Relaxed structures from a DFT study of Cr on Ga's site at the threading edge (a-type) dislocation in GaN (P63mc)

They can include metastable forms and reference structures, such as a clean host or a free molecule. Learned potentials proposed many of the starting structures, and made any amorphous part.

The defect in the dipole's cell (CrGa339N340, net moment 3 μB), relaxed in r2SCAN:
680
Lattice="27.1054 0 -0.0001 1.511 27.6512 -0.0001 0 0 10.3674" pbc="T T T"
Ga 12.818 1.771 -0.001
Ga 26.25 1.756 -0.001
Ga 2.557 1.937 -0.001
Ga 9.425 1.948 -0.001
Ga 4.121 4.737 0.001
Ga 7.867 4.754 0.001
Ga 17.975 9.809 0.002
Ga 21.074 9.775 0.002
Ga 14.912 9.945 0.001
Ga 24.164 9.853 0.002
Ga 27.193 10.046 0.001
Ga 11.896 10.13 0.001
Ga 19.52 12.549 0.003
Ga 22.578 12.571 0.003
Ga 16.497 12.696 0.001
Ga 25.587 12.768 0.001
Ga 13.502 12.896 0.001
Ga 1.443 13.057 -0.001
Ga 10.527 13.123 0.001
Ga 4.452 13.265 -0.001
Ga 7.514 13.285 0
Ga 21.038 15.267 0
Ga 18.053 15.428 0.001
Ga 24.018 15.473 0.001
Ga 15.079 15.664 0.002
Ga 26.98 15.768 0.001
Ga 12.08 15.862 0.003
Ga 2.895 15.972 0.002
Ga 9.047 16.013 0.003
Ga 5.969 16.054 0.002
Ga 16.728 18.415 0.006
Ga 25.331 18.477 0.006
Ga 13.698 18.604 0.004
Ga 1.273 18.682 0.004
Ga 10.622 18.745 0.004
Ga 4.379 18.794 0.003
Ga 7.507 18.814 0.003
Ga 18.815 21.117 0.005
Ga 23.244 21.142 0.002
Ga 12.332 21.447 0
Ga 2.661 21.488 -0.001
Ga 9.116 21.541 0
Ga 5.894 21.557 0
Ga 17.476 23.896 0.004
Ga 24.595 23.916 0.003
Ga 14.124 24.079 0
Ga 27.967 24.103 0
Ga 4.203 24.244 -0.001
Ga 10.801 24.228 -0.001
Ga 7.506 24.285 -0.001
Ga 19.337 26.472 0.002
Ga 22.729 26.475 0.002
Ga 15.931 26.665 0.001
Ga 26.15 26.67 0.001
Ga 2.448 26.846 0
Ga 12.549 26.841 0
N 17.978 9.817 1.947
N 21.077 9.781 1.946
N 24.169 9.861 1.945
N 14.907 9.956 1.948
N 11.879 10.145 1.946
N 27.209 10.055 1.944
N 3.034 10.377 1.925
N 8.943 10.418 1.925
N 5.988 10.65 1.901
N 19.526 12.564 1.938
N 22.572 12.586 1.937
N 16.504 12.707 1.943
N 25.58 12.778 1.94
N 13.509 12.916 1.946
N 1.435 13.068 1.938
N 10.533 13.135 1.939
N 4.438 13.293 1.93
N 7.527 13.314 1.931
N 21.036 15.3 1.921
N 18.047 15.433 1.934
N 24.022 15.477 1.932
N 15.083 15.685 1.945
N 26.974 15.784 1.942
N 12.087 15.879 1.944
N 2.886 15.99 1.94
N 9.058 16.031 1.942
N 5.97 16.068 1.941
N 19.572 18.117 1.911
N 22.487 18.134 1.91
N 16.69 18.441 1.943
N 25.367 18.499 1.941
N 13.682 18.62 1.946
N 1.287 18.695 1.944
N 4.384 18.801 1.946
N 7.51 18.821 1.947
N 10.621 18.757 1.947
N 18.578 21.152 1.934
N 23.475 21.174 1.932
N 26.587 21.342 1.949
N 21.031 23.633 1.912
N 19.521 1.526 1.964
N 16.193 1.584 1.965
N 22.858 1.571 1.965
N 12.816 1.747 1.964
N 26.253 1.728 1.964
N 2.561 1.913 1.967
N 9.421 1.927 1.967
N 5.995 2.09 1.974
N 17.883 4.276 1.96
N 21.164 4.262 1.96
N 24.472 4.334 1.961
N 14.588 4.37 1.961
N 0.73 4.497 1.963
N 11.243 4.536 1.964
N 4.168 4.709 1.972
N 7.818 4.728 1.973
N 19.524 7.009 1.954
N 22.732 7.031 1.954
N 16.324 7.074 1.955
N 25.954 7.145 1.955
N 13.122 7.213 1.956
N 2.092 7.362 1.952
N 9.893 7.413 1.954
N 5.211 7.797 1.952
N 6.78 7.807 1.952
N 15.484 21.299 1.95
N 12.311 21.448 1.953
N 2.683 21.484 1.952
N 9.112 21.538 1.954
N 5.9 21.551 1.953
N 17.491 23.887 1.971
N 24.579 23.903 1.97
N 14.126 24.064 1.962
N 27.966 24.084 1.961
N 4.203 24.225 1.96
N 10.804 24.213 1.961
N 7.507 24.27 1.96
N 19.346 26.454 1.971
N 22.719 26.454 1.97
N 15.934 26.639 1.966
N 26.148 26.639 1.965
N 2.447 26.817 1.963
N 12.55 26.817 1.964
N 5.832 26.97 1.966
N 9.178 26.97 1.966
Ga 19.915 19.942 2.495
Ga 22.142 19.96 2.493
Ga 17.85 0.667 2.59
Ga 21.193 0.666 2.59
Ga 14.469 0.827 2.592
Ga 24.588 0.825 2.592
Ga 0.89 1.003 2.593
Ga 11.083 1.006 2.593
Ga 4.309 1.173 2.591
Ga 7.68 1.175 2.591
Ga 16.218 3.435 2.591
Ga 19.521 3.376 2.591
Ga 22.83 3.42 2.591
Ga 12.881 3.589 2.592
Ga 26.186 3.566 2.592
Ga 2.483 3.753 2.596
Ga 9.499 3.77 2.596
Ga 5.995 3.969 2.597
Ga 17.909 6.121 2.592
Ga 21.135 6.105 2.592
Ga 14.687 6.216 2.592
Ga 24.373 6.176 2.592
Ga 0.528 6.333 2.591
Ga 11.45 6.378 2.591
Ga 3.818 6.533 2.592
Ga 8.175 6.554 2.593
Ga 19.52 8.848 2.595
Ga 16.403 8.916 2.595
Ga 22.649 8.869 2.595
Ga 25.756 8.982 2.596
Ga 13.325 9.057 2.596
Ga 1.699 9.188 2.597
Ga 10.292 9.246 2.597
Ga 4.61 9.554 2.59
Ga 7.378 9.57 2.59
Ga 21.057 11.61 2.594
Ga 17.98 11.65 2.595
Ga 24.13 11.693 2.594
Ga 14.946 11.799 2.595
Ga 27.15 11.898 2.593
Ga 11.947 11.997 2.593
Ga 3.007 12.198 2.592
Ga 8.973 12.24 2.592
Ga 5.988 12.406 2.592
Ga 19.512 14.381 2.592
Ga 22.573 14.403 2.591
Ga 16.5 14.54 2.593
Ga 25.581 14.609 2.591
Ga 13.524 14.764 2.593
Ga 1.438 14.898 2.592
Ga 10.529 14.967 2.593
Ga 4.447 15.097 2.594
Ga 7.507 15.118 2.594
Ga 21.036 17.097 2.576
Ga 18.058 17.252 2.588
Ga 24.013 17.294 2.587
Ga 15.128 17.531 2.593
Ga 26.939 17.619 2.593
Ga 12.113 17.717 2.593
Ga 2.863 17.812 2.594
Ga 5.953 17.889 2.593
Ga 9.052 17.854 2.594
Ga 16.975 20.263 2.591
Ga 25.089 20.314 2.589
Ga 1.123 20.518 2.588
Ga 13.853 20.452 2.587
Ga 4.31 20.628 2.59
Ga 7.504 20.649 2.59
Ga 10.689 20.587 2.59
Ga 19.145 22.918 2.573
Ga 22.92 22.938 2.572
Ga 15.749 23.119 2.587
Ga 26.331 23.157 2.587
Ga 2.569 23.312 2.588
Ga 12.426 23.279 2.588
Ga 5.866 23.384 2.59
Ga 9.142 23.372 2.589
Ga 21.032 25.53 2.567
Ga 17.591 25.719 2.591
Ga 24.481 25.731 2.591
Ga 14.2 25.898 2.591
Ga 27.892 25.914 2.591
Ga 4.17 26.064 2.59
Ga 7.506 26.113 2.59
Ga 10.834 26.054 2.59
N 17.913 6.125 4.546
N 21.128 6.111 4.546
N 14.711 6.215 4.545
N 24.348 6.181 4.544
N 0.447 6.325 4.541
N 11.535 6.364 4.542
N 3.561 6.491 4.522
N 8.438 6.511 4.522
N 19.517 8.842 4.539
N 16.404 8.905 4.539
N 22.643 8.863 4.538
N 13.342 9.041 4.538
N 25.74 8.97 4.536
N 1.661 9.168 4.532
N 10.334 9.223 4.534
N 4.538 9.539 4.502
N 7.453 9.555 4.503
N 17.969 11.633 4.534
N 21.056 11.596 4.533
N 24.139 11.675 4.533
N 14.939 11.782 4.536
N 27.156 11.882 4.533
N 11.943 11.977 4.537
N 3.003 12.192 4.524
N 8.979 12.233 4.525
N 5.989 12.37 4.512
N 19.5 14.352 4.523
N 22.587 14.374 4.523
N 16.494 14.528 4.532
N 25.589 14.599 4.53
N 13.517 14.745 4.537
N 1.444 14.889 4.532
N 10.523 14.956 4.534
N 4.453 15.081 4.529
N 7.5 15.102 4.529
N 21.038 17.019 4.494
N 18.084 17.248 4.517
N 23.99 17.292 4.517
N 15.147 17.517 4.538
N 26.922 17.611 4.535
N 12.118 17.706 4.54
N 2.857 17.804 4.537
N 9.048 17.846 4.538
N 5.949 17.883 4.537
N 20.245 19.863 4.544
N 21.815 19.875 4.544
N 17.129 20.252 4.547
N 24.939 20.307 4.545
N 13.901 20.449 4.548
N 28.182 20.52 4.546
N 4.296 20.632 4.545
N 10.701 20.588 4.546
N 7.502 20.653 4.545
N 17.847 0.691 4.559
N 21.196 0.692 4.558
N 14.47 0.851 4.556
N 24.587 0.853 4.556
N 0.888 1.031 4.557
N 11.084 1.029 4.558
N 4.313 1.206 4.562
N 7.675 1.206 4.562
N 19.52 3.392 4.553
N 22.828 3.439 4.553
N 16.219 3.451 4.553
N 12.889 3.603 4.553
N 26.177 3.586 4.553
N 2.47 3.767 4.56
N 9.513 3.781 4.561
N 5.996 4.028 4.573
N 19.208 22.942 4.556
N 22.859 22.962 4.555
N 15.774 23.128 4.556
N 26.306 23.17 4.555
N 2.56 23.329 4.552
N 12.434 23.292 4.553
N 5.864 23.4 4.551
N 9.143 23.385 4.551
N 21.032 25.565 4.558
N 17.6 25.741 4.559
N 24.472 25.757 4.558
N 14.204 25.92 4.556
N 27.887 25.941 4.555
N 4.172 26.092 4.556
N 7.505 26.134 4.555
N 10.831 26.078 4.556
Ga 4.884 7.715 5.086
Ga 7.111 7.73 5.087
Ga 19.521 1.549 5.182
Ga 16.19 1.609 5.182
Ga 22.86 1.599 5.182
Ga 12.819 1.769 5.183
Ga 26.249 1.755 5.183
Ga 2.556 1.937 5.183
Ga 9.426 1.947 5.183
Ga 5.995 2.123 5.18
Ga 17.883 4.29 5.181
Ga 21.162 4.278 5.181
Ga 14.594 4.384 5.18
Ga 24.464 4.353 5.18
Ga 0.71 4.51 5.178
Ga 11.263 4.545 5.177
Ga 4.121 4.736 5.184
Ga 7.867 4.753 5.185
Ga 19.523 7.013 5.182
Ga 22.719 7.035 5.182
Ga 16.335 7.075 5.181
Ga 25.909 7.147 5.18
Ga 13.168 7.21 5.179
Ga 1.945 7.353 5.18
Ga 10.043 7.401 5.18
Ga 17.975 9.809 5.185
Ga 21.074 9.775 5.185
Ga 14.912 9.945 5.185
Ga 24.164 9.853 5.186
Ga 27.193 10.046 5.185
Ga 11.896 10.131 5.185
Ga 3.012 10.376 5.179
Ga 8.969 10.415 5.18
Ga 5.99 10.574 5.168
Ga 19.519 12.547 5.186
Ga 22.579 12.569 5.186
Ga 16.497 12.695 5.185
Ga 25.587 12.768 5.184
Ga 13.502 12.897 5.185
Ga 1.443 13.058 5.183
Ga 10.527 13.123 5.184
Ga 4.452 13.265 5.183
Ga 7.514 13.286 5.183
Ga 21.038 15.263 5.184
Ga 18.053 15.426 5.185
Ga 24.018 15.471 5.184
Ga 15.079 15.665 5.185
Ga 26.98 15.769 5.185
Ga 12.081 15.863 5.186
Ga 2.895 15.973 5.186
Ga 9.047 16.014 5.187
Ga 5.969 16.055 5.186
Ga 19.647 18.1 5.182
Ga 22.415 18.118 5.183
Ga 16.733 18.418 5.189
Ga 25.327 18.48 5.188
Ga 13.7 18.605 5.188
Ga 1.271 18.683 5.187
Ga 10.623 18.746 5.187
Ga 4.378 18.795 5.186
Ga 7.507 18.815 5.186
Ga 18.848 21.115 5.182
Ga 23.211 21.138 5.18
Ga 15.571 21.286 5.183
Ga 26.504 21.334 5.183
Ga 12.336 21.447 5.184
Ga 2.657 21.488 5.183
Ga 9.117 21.541 5.184
Ga 5.893 21.557 5.184
Ga 21.032 23.692 5.201
Ga 17.519 23.897 5.181
Ga 24.553 23.916 5.181
Ga 14.137 24.078 5.183
Ga 27.955 24.102 5.183
Ga 4.2 24.244 5.183
Ga 10.805 24.228 5.183
Ga 7.506 24.285 5.183
Ga 19.346 26.485 5.179
Ga 22.719 26.487 5.179
Ga 15.937 26.662 5.185
Ga 26.144 26.667 5.185
Ga 2.445 26.844 5.184
Ga 12.551 26.84 5.184
Ga 5.836 26.995 5.182
Ga 9.175 26.993 5.182
N 19.521 1.526 7.148
N 16.193 1.584 7.149
N 22.857 1.571 7.149
N 12.816 1.747 7.148
N 26.252 1.728 7.147
N 17.883 4.276 7.144
N 21.164 4.262 7.143
N 24.471 4.334 7.144
N 14.588 4.37 7.145
N 0.73 4.497 7.147
N 11.243 4.536 7.148
N 19.524 7.009 7.138
N 22.732 7.031 7.138
N 16.324 7.074 7.139
N 25.954 7.145 7.138
N 13.122 7.212 7.14
N 2.092 7.362 7.136
N 9.893 7.413 7.137
N 5.211 7.797 7.135
N 6.78 7.807 7.136
N 17.978 9.817 7.131
N 21.077 9.781 7.13
N 24.169 9.861 7.129
N 14.907 9.956 7.132
N 11.879 10.145 7.13
N 27.209 10.055 7.127
N 3.034 10.377 7.108
N 8.943 10.418 7.109
N 5.988 10.65 7.085
N 19.526 12.564 7.122
N 22.572 12.586 7.121
N 16.504 12.707 7.126
N 25.58 12.778 7.124
N 13.509 12.916 7.129
N 1.435 13.068 7.121
N 10.533 13.135 7.123
N 4.438 13.293 7.114
N 7.527 13.314 7.114
N 21.036 15.3 7.105
N 18.047 15.433 7.117
N 24.021 15.477 7.116
N 15.083 15.685 7.129
N 26.974 15.784 7.125
N 12.087 15.879 7.128
N 2.886 15.99 7.124
N 9.058 16.031 7.125
N 5.97 16.068 7.125
N 19.572 18.117 7.096
N 22.487 18.135 7.095
N 16.69 18.441 7.125
N 25.367 18.498 7.123
N 13.682 18.621 7.13
N 1.287 18.695 7.128
N 4.384 18.801 7.13
N 7.51 18.821 7.131
N 10.621 18.757 7.131
N 18.581 21.155 7.114
N 23.473 21.176 7.112
N 15.484 21.299 7.133
N 26.587 21.342 7.132
N 12.311 21.448 7.136
N 2.683 21.484 7.135
N 9.112 21.538 7.137
N 5.9 21.551 7.137
N 17.493 23.889 7.145
N 24.578 23.904 7.144
N 14.125 24.065 7.143
N 27.967 24.084 7.142
N 4.203 24.225 7.143
N 10.803 24.213 7.144
N 7.507 24.27 7.144
N 15.934 26.639 7.149
N 26.148 26.639 7.148
N 2.447 26.817 7.147
N 12.55 26.817 7.147
N 5.832 26.97 7.149
N 9.178 26.97 7.15
N 2.561 1.913 7.15
N 9.421 1.927 7.151
N 5.995 2.09 7.157
N 4.168 4.709 7.156
N 7.818 4.728 7.157
N 21.031 23.628 7.197
N 19.35 26.453 7.155
N 22.715 26.453 7.154
Ga 19.914 19.943 7.682
Ga 22.142 19.96 7.68
Ga 17.85 0.667 7.775
Ga 21.193 0.666 7.775
Ga 14.469 0.827 7.776
Ga 24.588 0.825 7.776
Ga 0.89 1.003 7.777
Ga 11.083 1.006 7.777
Ga 4.309 1.173 7.774
Ga 7.68 1.175 7.774
Ga 16.218 3.435 7.775
Ga 19.521 3.376 7.776
Ga 22.83 3.42 7.775
Ga 12.881 3.589 7.776
Ga 26.186 3.566 7.776
Ga 2.483 3.753 7.78
Ga 9.499 3.77 7.78
Ga 5.995 3.969 7.781
Ga 17.909 6.12 7.776
Ga 21.135 6.105 7.776
Ga 14.687 6.215 7.776
Ga 24.373 6.176 7.775
Ga 0.528 6.333 7.775
Ga 11.45 6.378 7.775
Ga 3.818 6.533 7.776
Ga 8.175 6.554 7.777
Ga 19.52 8.848 7.778
Ga 16.403 8.916 7.779
Ga 22.649 8.869 7.779
Ga 25.756 8.982 7.78
Ga 13.325 9.057 7.78
Ga 1.699 9.188 7.78
Ga 10.292 9.246 7.78
Ga 4.61 9.554 7.774
Ga 7.378 9.57 7.773
Ga 21.057 11.61 7.778
Ga 17.98 11.65 7.779
Ga 24.13 11.693 7.778
Ga 14.946 11.799 7.778
Ga 27.15 11.898 7.776
Ga 11.947 11.997 7.777
Ga 3.007 12.198 7.776
Ga 8.973 12.24 7.776
Ga 5.988 12.406 7.776
Ga 19.512 14.381 7.776
Ga 22.573 14.403 7.775
Ga 16.5 14.54 7.776
Ga 25.581 14.609 7.775
Ga 13.524 14.764 7.776
Ga 1.438 14.898 7.776
Ga 10.529 14.967 7.777
Ga 4.447 15.097 7.778
Ga 7.507 15.118 7.778
Ga 21.036 17.097 7.76
Ga 18.057 17.252 7.772
Ga 24.013 17.294 7.772
Ga 15.128 17.531 7.776
Ga 26.939 17.619 7.776
Ga 12.113 17.717 7.776
Ga 2.863 17.812 7.777
Ga 5.953 17.889 7.777
Ga 9.052 17.854 7.777
Ga 16.975 20.262 7.771
Ga 25.089 20.313 7.769
Ga 1.123 20.517 7.771
Ga 13.852 20.452 7.771
Ga 4.31 20.628 7.773
Ga 7.504 20.649 7.774
Ga 10.689 20.587 7.773
Ga 19.115 22.914 7.79
Ga 22.95 22.934 7.788
Ga 15.744 23.12 7.768
Ga 26.335 23.158 7.768
Ga 2.57 23.312 7.771
Ga 12.425 23.279 7.771
Ga 5.867 23.384 7.773
Ga 9.142 23.372 7.773
Ga 21.032 25.54 7.774
Ga 17.59 25.719 7.775
Ga 24.482 25.732 7.775
Ga 14.199 25.898 7.775
Ga 27.892 25.914 7.775
Ga 4.171 26.064 7.774
Ga 7.506 26.113 7.774
Ga 10.834 26.054 7.774
N 17.847 0.682 9.743
N 21.196 0.684 9.743
N 14.468 0.853 9.74
N 24.589 0.855 9.739
N 0.889 1.032 9.741
N 11.083 1.03 9.741
N 4.314 1.207 9.745
N 7.675 1.206 9.745
N 16.219 3.449 9.737
N 19.52 3.388 9.737
N 22.828 3.438 9.736
N 12.889 3.604 9.737
N 26.178 3.587 9.736
N 2.47 3.768 9.744
N 9.513 3.782 9.745
N 17.913 6.124 9.73
N 21.128 6.11 9.729
N 14.712 6.215 9.729
N 24.348 6.18 9.728
N 0.447 6.325 9.725
N 11.535 6.365 9.725
N 3.561 6.492 9.705
N 8.438 6.511 9.706
N 19.517 8.842 9.723
N 16.405 8.905 9.723
N 22.643 8.863 9.722
N 13.342 9.041 9.722
N 25.74 8.97 9.72
N 1.661 9.168 9.716
N 10.334 9.223 9.717
N 4.538 9.539 9.686
N 7.453 9.555 9.686
N 17.97 11.633 9.718
N 21.056 11.597 9.717
N 24.138 11.676 9.716
N 14.94 11.782 9.72
N 27.156 11.882 9.717
N 11.943 11.976 9.72
N 3.003 12.192 9.707
N 8.979 12.233 9.709
N 5.989 12.37 9.696
N 19.501 14.354 9.707
N 22.587 14.376 9.706
N 16.494 14.529 9.715
N 25.589 14.6 9.714
N 13.516 14.745 9.721
N 1.445 14.888 9.715
N 10.522 14.956 9.718
N 4.453 15.081 9.712
N 7.5 15.101 9.713
N 21.038 17.025 9.678
N 18.084 17.25 9.702
N 23.99 17.295 9.701
N 15.144 17.515 9.722
N 26.924 17.609 9.719
N 12.117 17.705 9.723
N 2.859 17.803 9.72
N 9.048 17.845 9.722
N 5.95 17.883 9.721
N 20.239 19.877 9.731
N 21.819 19.89 9.73
N 17.115 20.248 9.728
N 24.952 20.302 9.726
N 13.894 20.447 9.731
N 28.188 20.517 9.729
N 4.298 20.631 9.729
N 10.698 20.587 9.73
N 7.502 20.653 9.729
N 15.744 23.128 9.737
N 26.336 23.17 9.736
N 2.568 23.329 9.735
N 12.425 23.292 9.736
N 5.865 23.399 9.734
N 9.141 23.385 9.734
N 17.587 25.741 9.742
N 24.485 25.758 9.742
N 14.199 25.921 9.74
N 27.892 25.942 9.739
N 4.174 26.092 9.74
N 7.505 26.134 9.739
N 10.83 26.078 9.74
N 5.996 4.029 9.757
N 19.108 22.954 9.761
N 22.958 22.978 9.76
N 21.034 25.546 9.762
Ga 4.884 7.715 10.27
Ga 7.111 7.73 10.271
Cr 21.032 23.623 10.283
Ga 19.521 1.543 10.366
Ga 16.19 1.606 10.366
Ga 22.86 1.597 10.366
Ga 5.995 2.123 10.364
Ga 17.883 4.288 10.365
Ga 21.161 4.276 10.365
Ga 14.594 4.383 10.363
Ga 24.464 4.352 10.364
Ga 0.711 4.511 10.362
Ga 11.263 4.546 10.361
Ga 19.523 7.013 10.366
Ga 22.719 7.035 10.365
Ga 16.336 7.074 10.365
Ga 25.909 7.146 10.363
Ga 13.169 7.209 10.363
Ga 1.945 7.354 10.363
Ga 10.043 7.401 10.364
Ga 3.012 10.376 10.363
Ga 8.969 10.415 10.363
Ga 5.99 10.574 10.352
Ga 19.647 18.107 10.365
Ga 22.415 18.125 10.365
Ga 15.559 21.286 10.366
Ga 26.515 21.334 10.365
Ga 5.836 26.996 10.366
Ga 9.174 26.994 10.366
